Relaxed surfaces of Hf5BN3 (P3m1)

Miller indices refer to the conventional cell with roughly a = 3.3 Å, c = 13.2 Å. A slab's termination, or an adsorbate's site, needn't be the most stable one. Unless it was free, the lattice is the bulk crystal's, which may come from another functional.

A (10-13) slab (5 B, 25 Hf and 15 N atoms), relaxed in r2SCAN with the first 9 atoms held:
45
Lattice="3.2515 0 0 1.6257 15.6491 0 0 0 25.0565" pbc="T T F"
Hf 1.626 6.5 12.241
N 3.251 4.85 12.297
Hf 1.626 3.314 12.428
Hf 1.626 0.02 12.545
N 3.251 1.74 12.533
B 1.626 14.04 12.616
N 1.626 10.707 12.708
Hf 3.251 12.366 12.657
Hf 3.251 9.136 12.816
N 3.251 7.903 7.592
Hf 1.626 9.417 7.626
B 3.251 1.497 7.678
N 3.251 4.8 7.805
Hf 1.626 6.354 7.837
Hf 1.626 3.172 7.903
N 1.626 13.728 7.976
Hf 3.251 15.417 7.956
Hf 3.251 12.245 8.146
N 1.626 6.39 9.944
Hf 3.251 8.034 9.93
N 1.626 3.265 10.096
Hf 3.251 4.843 10.097
Hf 3.251 1.534 10.181
B 3.251 15.577 10.201
N 3.251 12.239 10.321
Hf 1.626 13.901 10.317
Hf 1.626 10.642 10.446
Hf 3.251 4.992 14.601
Hf 3.251 1.808 14.739
N 1.626 3.346 14.65
N 1.626 0.194 14.913
Hf 1.626 14.123 14.889
Hf 1.626 10.852 15.024
B 3.251 12.505 15.029
Hf 1.626 7.611 15.138
N 3.251 9.2 15.136
Hf 1.626 3.384 16.874
Hf 1.626 0.231 17.001
N 3.251 1.822 17.048
N 1.626 14.379 17.225
Hf 3.251 9.269 17.318
Hf 3.251 12.685 17.267
Hf 3.251 6.155 17.431
N 1.626 7.604 17.451
B 1.626 10.956 17.582

A (10-15) slab (6 B, 30 Hf and 18 N atoms), relaxed in r2SCAN with the first 22 atoms held:
54
Lattice="3.2515 0 0 1.6257 19.2811 0 0 0 27.2615" pbc="T T F"
Hf 1.626 8.447 11.464
N 3.251 17.6 11.63
N 3.251 9.968 11.715
Hf 1.626 19.221 11.988
Hf 1.626 11.581 12.066
B 1.626 1.573 12.36
Hf 3.251 3.169 12.692
N 1.626 4.839 13.103
Hf 3.251 13.995 13.272
Hf 3.251 6.391 13.388
N 1.626 7.911 13.639
N 1.626 15.544 13.554
Hf 3.251 17.165 13.912
Hf 3.251 9.525 13.99
B 1.626 18.798 14.283
Hf 1.626 1.113 14.615
N 3.251 2.783 15.027
Hf 1.626 11.938 15.195
Hf 1.626 4.335 15.312
N 3.251 13.488 15.478
N 3.251 5.855 15.563
Hf 1.626 15.109 15.836
Hf 3.251 0.964 7.688
N 1.626 2.416 7.789
Hf 3.251 4.073 8.183
B 1.626 5.801 8.33
Hf 3.251 7.366 8.948
N 1.626 8.976 9.241
Hf 3.251 18.114 9.476
N 3.251 0.362 9.722
Hf 3.251 10.472 9.656
N 1.626 12.046 9.784
Hf 1.626 2.017 10.113
Hf 3.251 13.516 10.178
B 3.251 3.667 10.402
Hf 1.626 5.222 10.763
N 3.251 6.92 11.104
Hf 1.626 16.035 11.396
Hf 1.626 7.458 15.854
B 3.251 16.714 16.243
Hf 1.626 18.322 16.5
N 1.626 0.708 16.947
Hf 3.251 9.952 17.067
Hf 3.251 2.341 17.198
N 1.626 11.362 17.413
N 1.626 3.85 17.452
Hf 3.251 13.019 17.665
Hf 3.251 5.421 17.832
B 1.626 14.587 18.335
Hf 3.251 16.344 18.45
N 1.626 18.008 18.817
Hf 1.626 0.252 18.978
N 3.251 1.769 19.4
Hf 1.626 3.358 19.573

A (0001) slab (1 B, 5 Hf and 3 N atoms), relaxed in r2SCAN with the first 3 atoms held:
9
Lattice="3.2515 0 0 -1.6257 2.8159 0 0 0 25.6442" pbc="T T F"
B 0 0 11.52
Hf 1.626 0.939 12.853
N 0 1.877 14.295
Hf 0 0 7.558
N 1.626 0.939 8.751
Hf 0 1.877 10.137
Hf 0 0 15.573
N 1.626 0.939 16.793
Hf 0 1.877 18.111

A (10-16) slab (6 B, 30 Hf and 18 N atoms), relaxed in r2SCAN with the first 24 atoms held:
54
Lattice="3.2515 0 0 0 21.4238 0 0 0 27.4342" pbc="T T F"
N 1.626 19.294 11.383
N 0 6.453 11.704
Hf 0 20.876 11.886
Hf 1.626 7.972 12.127
B 1.626 1.045 12.402
N 0 9.464 12.514
Hf 1.626 15.556 12.694
Hf 0 2.605 12.876
Hf 1.626 11.04 13.008
N 0 17.074 13.115
N 1.626 4.232 13.436
Hf 1.626 18.656 13.617
Hf 0 5.752 13.859
B 0 20.248 14.133
N 1.626 7.243 14.245
Hf 0 13.335 14.426
Hf 1.626 0.384 14.607
Hf 0 8.819 14.74
N 1.626 14.853 14.846
N 0 2.011 15.167
Hf 0 16.435 15.349
Hf 1.626 3.531 15.59
B 1.626 18.028 15.865
N 0 5.023 15.977
Hf 0 0.884 7.697
N 1.626 2.319 7.929
Hf 0 3.921 8.48
B 1.626 5.622 8.793
Hf 1.626 20.026 9.292
Hf 0 7.108 9.556
N 0 0.082 9.674
N 1.626 8.688 9.972
Hf 1.626 1.693 10.204
Hf 0 10.148 10.51
B 0 3.306 10.651
N 1.626 11.691 10.787
Hf 0 17.765 11.009
Hf 1.626 4.816 11.154
Hf 0 13.142 11.305
Hf 1.626 11.195 16.13
Hf 0 19.582 16.29
Hf 1.626 6.631 16.441
N 0 12.579 16.58
N 1.626 21.195 16.893
Hf 1.626 14.207 16.983
Hf 0 1.372 17.284
N 1.626 2.854 17.677
B 0 15.704 17.782
Hf 1.626 17.44 18.043
Hf 0 4.361 18.188
N 0 19.052 18.571
Hf 1.626 20.548 18.871
N 0 0.597 19.43
Hf 1.626 2.161 19.742

A (10-15) slab (6 B, 30 Hf and 18 N atoms), relaxed in r2SCAN with the first 20 atoms held:
54
Lattice="3.2515 0 0 1.6257 19.2811 0 0 0 26.6208" pbc="T T F"
Hf 3.251 17.165 11.348
Hf 3.251 9.525 11.425
B 1.626 18.798 11.719
Hf 1.626 1.113 12.051
N 3.251 2.783 12.462
Hf 1.626 11.938 12.631
Hf 1.626 4.335 12.747
N 3.251 13.488 12.913
N 3.251 5.855 12.998
Hf 1.626 7.469 13.349
Hf 1.626 15.109 13.272
B 3.251 16.741 13.643
Hf 1.626 18.337 13.975
N 1.626 0.727 14.386
Hf 3.251 9.882 14.555
Hf 3.251 2.279 14.671
N 1.626 11.432 14.837
N 1.626 3.799 14.922
Hf 3.251 13.053 15.195
Hf 3.251 5.413 15.273
Hf 1.626 2.237 7.537
B 3.251 3.791 7.765
Hf 1.626 5.357 8.375
N 3.251 6.926 8.624
Hf 1.626 8.412 9.026
Hf 1.626 15.986 8.957
N 3.251 17.475 9.099
N 3.251 9.995 9.153
Hf 1.626 19.15 9.414
Hf 1.626 11.459 9.526
B 1.626 1.571 9.694
Hf 3.251 3.154 10.138
N 1.626 4.872 10.498
Hf 3.251 13.947 10.744
Hf 3.251 6.395 10.884
N 1.626 15.535 10.995
N 1.626 7.941 11.088
B 1.626 14.662 15.604
Hf 3.251 16.265 15.864
N 1.626 17.934 16.326
Hf 1.626 0.27 16.538
Hf 1.626 7.895 16.671
N 3.251 9.424 16.729
N 3.251 1.742 16.821
Hf 1.626 10.999 17.032
Hf 1.626 3.286 17.137
B 3.251 12.561 17.697
Hf 1.626 14.3 17.814
N 3.251 15.969 18.189
Hf 3.251 5.781 18.392
Hf 1.626 17.484 18.35
N 1.626 6.942 18.511
N 3.251 19.012 18.757
Hf 3.251 1.357 18.936

A (01-14) slab (10 B, 50 Hf and 30 N atoms), relaxed in r2SCAN with the first 36 atoms held:
90
Lattice="3.2515 0 0 0 34.664 0 0 0 25.701" pbc="T T F"
Hf 1.626 3.593 11.109
Hf 0 10.769 11.148
Hf 1.626 20.925 11.109
Hf 0 28.101 11.148
B 1.626 5.867 11.635
B 1.626 23.199 11.635
N 0 12.918 11.78
N 0 30.25 11.78
Hf 0 0.981 12.107
Hf 0 18.313 12.107
Hf 1.626 8.1 12.195
Hf 1.626 25.432 12.195
Hf 0 15.171 12.324
Hf 0 32.503 12.324
N 0 3.163 12.712
N 1.626 10.416 12.685
N 0 20.495 12.712
N 1.626 27.748 12.685
Hf 0 5.423 13.249
Hf 0 22.755 13.249
Hf 1.626 12.599 13.288
Hf 1.626 29.931 13.288
B 0 7.697 13.775
B 0 25.029 13.775
N 1.626 14.748 13.921
N 1.626 32.08 13.921
Hf 1.626 2.811 14.248
Hf 1.626 20.143 14.248
Hf 0 9.93 14.336
Hf 0 27.262 14.336
Hf 1.626 17.001 14.464
Hf 1.626 34.333 14.464
N 0 12.246 14.825
N 0 29.578 14.825
N 1.626 4.993 14.852
N 1.626 22.325 14.852
N 0 9.588 7.754
Hf 1.626 4.725 8.004
Hf 0 14.858 8.006
Hf 1.626 22.102 7.991
Hf 0 32.144 8.023
Hf 0 11.538 8.155
Hf 0 28.836 8.185
N 1.626 6.698 8.579
N 0 16.853 8.603
N 1.626 24.099 8.574
N 0 34.151 8.606
Hf 1.626 8.829 8.804
Hf 0 1.635 9.037
Hf 0 19.002 9.022
Hf 1.626 26.178 9.017
B 0 4.002 9.335
B 0 21.362 9.322
N 1.626 11.174 9.646
N 1.626 28.493 9.641
Hf 1.626 16.518 9.998
Hf 1.626 33.825 10
Hf 0 6.342 10.08
Hf 0 23.67 10.083
Hf 1.626 13.437 10.172
Hf 1.626 30.722 10.183
N 1.626 1.37 10.501
N 0 8.59 10.546
N 1.626 18.712 10.486
N 0 25.903 10.562
Hf 1.626 7.24 15.382
Hf 0 14.425 15.408
Hf 1.626 24.556 15.369
Hf 0 31.729 15.44
N 0 16.549 15.989
N 0 33.889 16.069
Hf 0 4.68 16.273
Hf 0 21.976 16.296
B 1.626 9.542 16.398
Hf 1.626 11.932 16.438
B 1.626 26.841 16.386
Hf 1.626 29.231 16.443
Hf 0 18.704 16.568
N 0 6.633 16.842
B 0 10.257 16.831
N 0 23.938 16.833
B 0 27.557 16.827
N 1.626 31.338 16.815
Hf 0 1.368 16.877
N 1.626 14.085 16.851
Hf 1.626 16.092 17.429
Hf 1.626 33.442 17.498
Hf 0 8.298 17.946
Hf 0 25.597 17.94
N 1.626 0.76 17.959

A (10-17) slab (7 B, 35 Hf and 21 N atoms), relaxed in r2SCAN with the first 33 atoms held:
63
Lattice="3.2515 0 0 1.6257 23.7078 0 0 0 29.0652" pbc="T T F"
Hf 1.626 22.767 11.776
N 3.251 6.054 12.106
Hf 3.251 12.875 12.177
Hf 3.251 17.402 12.194
B 1.626 0.61 12.407
Hf 1.626 7.539 12.639
N 1.626 18.885 12.724
Hf 3.251 2.131 12.994
N 3.251 8.998 13.134
Hf 3.251 20.426 13.341
N 1.626 3.713 13.671
Hf 1.626 10.534 13.742
Hf 1.626 15.061 13.759
B 1.626 21.977 13.972
Hf 3.251 5.198 14.204
N 3.251 16.544 14.289
Hf 3.251 23.498 14.558
N 1.626 6.657 14.698
Hf 1.626 18.085 14.905
N 3.251 1.372 15.236
Hf 3.251 8.193 15.307
Hf 3.251 12.719 15.323
B 3.251 19.636 15.536
Hf 1.626 2.856 15.768
N 1.626 14.203 15.853
Hf 1.626 21.157 16.123
N 3.251 4.316 16.263
Hf 3.251 15.744 16.47
N 3.251 22.738 16.8
Hf 1.626 5.851 16.871
Hf 1.626 10.378 16.888
B 1.626 17.294 17.101
Hf 3.251 0.515 17.333
Hf 3.251 0.8 7.699
N 1.626 2.219 8.041
Hf 3.251 3.771 8.708
B 1.626 5.453 9.147
Hf 3.251 22.15 9.104
N 1.626 23.572 9.624
Hf 3.251 6.879 10.015
Hf 1.626 1.421 10.262
N 1.626 8.437 10.551
Hf 1.626 19.754 10.687
B 3.251 2.998 10.825
N 3.251 21.198 11.144
Hf 3.251 9.866 11.196
Hf 1.626 4.462 11.441
N 1.626 11.384 11.583
N 3.251 11.771 17.411
Hf 3.251 18.81 17.639
N 1.626 1.996 17.816
Hf 1.626 13.371 17.928
Hf 3.251 3.501 18.411
N 1.626 20.375 18.357
B 3.251 14.819 18.83
Hf 3.251 21.939 18.862
Hf 1.626 16.536 19.225
N 1.626 23.38 19.365
N 3.251 18.11 19.871
Hf 1.626 1.139 19.975
Hf 1.626 19.581 20.282
N 3.251 21.009 20.946
Hf 1.626 22.549 21.376

A (10-18) slab (8 B, 40 Hf and 24 N atoms), relaxed in r2SCAN with the first 33 atoms held:
72
Lattice="3.2515 0 0 0 26.0959 0 0 0 28.9267" pbc="T T F"
Hf 1.626 19.455 11.764
N 1.626 11.011 12.199
B 1.626 0.25 12.392
N 0 5.702 12.418
N 0 20.904 12.382
Hf 0 12.507 12.898
Hf 1.626 7.153 13.039
Hf 0 1.734 13.069
Hf 1.626 22.405 13.09
Hf 0 17.025 13.186
N 0 8.58 13.62
N 1.626 3.272 13.84
N 1.626 18.473 13.804
B 0 23.916 13.813
Hf 1.626 10.076 14.319
Hf 0 4.722 14.46
Hf 0 19.975 14.512
Hf 1.626 25.399 14.49
Hf 1.626 14.594 14.607
N 1.626 6.149 15.042
N 0 16.043 15.225
B 1.626 21.485 15.235
N 0 0.841 15.261
Hf 0 7.645 15.741
Hf 1.626 2.291 15.882
Hf 1.626 17.544 15.933
Hf 0 22.968 15.912
Hf 0 12.163 16.029
N 0 3.718 16.463
N 1.626 13.612 16.647
B 0 19.054 16.656
N 1.626 24.506 16.682
Hf 1.626 5.215 17.162
Hf 0 0.691 7.697
N 1.626 2.086 8.124
Hf 0 3.593 8.878
Hf 1.626 24.359 8.961
B 1.626 5.23 9.413
N 0 25.756 9.567
N 0 10.762 9.789
Hf 1.626 1.172 10.296
Hf 1.626 11.89 10.255
Hf 0 6.598 10.357
Hf 0 21.892 10.396
N 0 13.558 10.831
N 1.626 23.302 10.949
B 0 2.714 10.953
N 1.626 8.072 11.005
Hf 0 9.535 11.482
Hf 1.626 14.807 11.469
Hf 1.626 4.136 11.661
Hf 0 24.832 11.661
Hf 1.626 20.548 17.28
Hf 0 25.987 17.31
Hf 1.626 9.797 17.415
Hf 0 15.113 17.352
N 1.626 1.328 17.876
N 0 11.108 18.062
N 0 22.084 18.09
B 1.626 16.612 18.192
Hf 0 2.793 18.556
Hf 1.626 12.622 18.63
Hf 1.626 23.616 18.687
Hf 0 18.229 18.791
N 0 25.021 19.285
N 1.626 19.77 19.453
B 0 14.008 19.581
Hf 1.626 0.355 19.979
Hf 0 21.206 19.974
Hf 1.626 15.459 20.124
N 1.626 22.576 20.723
Hf 0 24.079 21.244

A (10-19) slab (8 B, 40 Hf and 24 N atoms), relaxed in r2SCAN with the first 31 atoms held:
72
Lattice="3.2515 0 0 1.6257 28.562 0 0 0 27.4749" pbc="T T F"
Hf 1.626 27.041 11.569
Hf 1.626 3.897 11.817
Hf 3.251 9.311 12.057
N 1.626 23.078 12.086
Hf 1.626 14.666 12.183
B 3.251 28.513 12.366
N 3.251 5.395 12.663
N 1.626 10.708 12.708
Hf 1.626 19.164 12.695
Hf 3.251 24.543 12.867
Hf 3.251 1.399 13.116
Hf 1.626 6.813 13.355
N 3.251 20.58 13.384
Hf 3.251 12.167 13.481
B 1.626 26.015 13.665
N 1.626 2.897 13.962
N 3.251 8.209 14.007
Hf 3.251 16.665 13.994
Hf 1.626 22.044 14.166
Hf 3.251 27.462 14.414
Hf 3.251 4.314 14.654
N 1.626 18.081 14.683
Hf 1.626 9.669 14.78
B 3.251 23.516 14.963
N 3.251 0.398 15.261
N 1.626 5.711 15.306
Hf 1.626 14.167 15.292
Hf 3.251 19.546 15.465
Hf 1.626 24.964 15.713
Hf 1.626 1.816 15.953
N 3.251 15.583 15.982
Hf 3.251 0.64 7.708
N 1.626 2.009 8.199
Hf 3.251 26.697 8.854
Hf 3.251 3.492 9.028
N 1.626 13.088 8.982
Hf 3.251 14.153 9.507
N 1.626 28.073 9.516
B 1.626 5.098 9.654
N 1.626 15.836 10.201
Hf 1.626 24.158 10.163
Hf 1.626 0.985 10.327
N 3.251 10.409 10.293
Hf 1.626 11.603 10.501
Hf 3.251 6.448 10.66
N 3.251 25.547 10.774
Hf 3.251 17.041 10.861
B 3.251 2.495 11.052
N 1.626 7.813 11.424
N 3.251 13.258 11.421
Hf 3.251 21.633 11.445
Hf 3.251 7.195 16.064
B 1.626 21.023 16.371
Hf 3.251 11.724 16.55
N 3.251 3.242 16.595
N 3.251 26.462 16.566
Hf 1.626 16.999 16.736
Hf 3.251 22.593 17.048
Hf 1.626 27.96 17.227
Hf 1.626 4.673 17.327
N 1.626 12.996 17.273
B 3.251 18.451 17.631
N 1.626 24.094 17.811
N 1.626 0.775 17.885
Hf 3.251 14.482 17.913
Hf 1.626 19.857 18.277
Hf 3.251 25.504 18.413
Hf 3.251 2.176 18.643
B 1.626 15.819 18.926
N 1.626 26.836 19.218
Hf 3.251 17.23 19.555
Hf 3.251 28.315 19.802

A (01-15) slab (6 B, 30 Hf and 18 N atoms), relaxed in r2SCAN with the first 21 atoms held:
54
Lattice="3.2515 0 0 -1.6257 19.2811 0 0 0 26.2729" pbc="T T F"
Hf 1.626 17.065 11
Hf 0 5.423 11.077
B 0 7.741 11.348
Hf 0 10.023 11.657
N 0 12.379 11.887
Hf 0 14.616 12.243
Hf 1.626 2.938 12.36
N 0 16.821 12.633
N 1.626 5.173 12.718
Hf 0 19.121 12.924
Hf 1.626 7.479 13.001
B 1.626 9.797 13.272
Hf 1.626 12.079 13.581
N 1.626 14.435 13.811
Hf 1.626 16.672 14.167
Hf 0 4.994 14.283
N 0 7.229 14.642
N 1.626 18.878 14.557
Hf 0 1.896 14.848
Hf 0 9.536 14.925
B 0 11.854 15.195
Hf 0 6.743 7.315
N 0 8.532 8.183
Hf 0 10.575 8.511
B 0 4.85 8.605
Hf 0 18.264 8.677
B 1.626 5.62 8.901
N 0 12.852 8.932
N 1.626 1.012 9.051
Hf 0 14.953 9.129
Hf 1.626 3.218 9.211
Hf 1.626 8.058 9.72
N 1.626 10.345 9.975
Hf 1.626 12.573 10.304
Hf 0 0.877 10.48
N 1.626 14.794 10.674
N 0 3.063 10.838
Hf 0 14.158 15.517
N 0 16.467 15.799
Hf 0 18.734 16.155
Hf 1.626 7.011 16.253
N 1.626 1.662 16.481
N 1.626 9.299 16.646
Hf 1.626 3.894 16.772
Hf 1.626 11.586 16.824
B 1.626 13.962 17.296
Hf 1.626 16.349 17.359
N 1.626 18.51 17.549
Hf 0 1.509 17.9
Hf 0 9.219 18.086
N 0 3.697 18.207
N 0 11.318 18.344
Hf 0 5.757 18.566
Hf 0 13.394 18.718
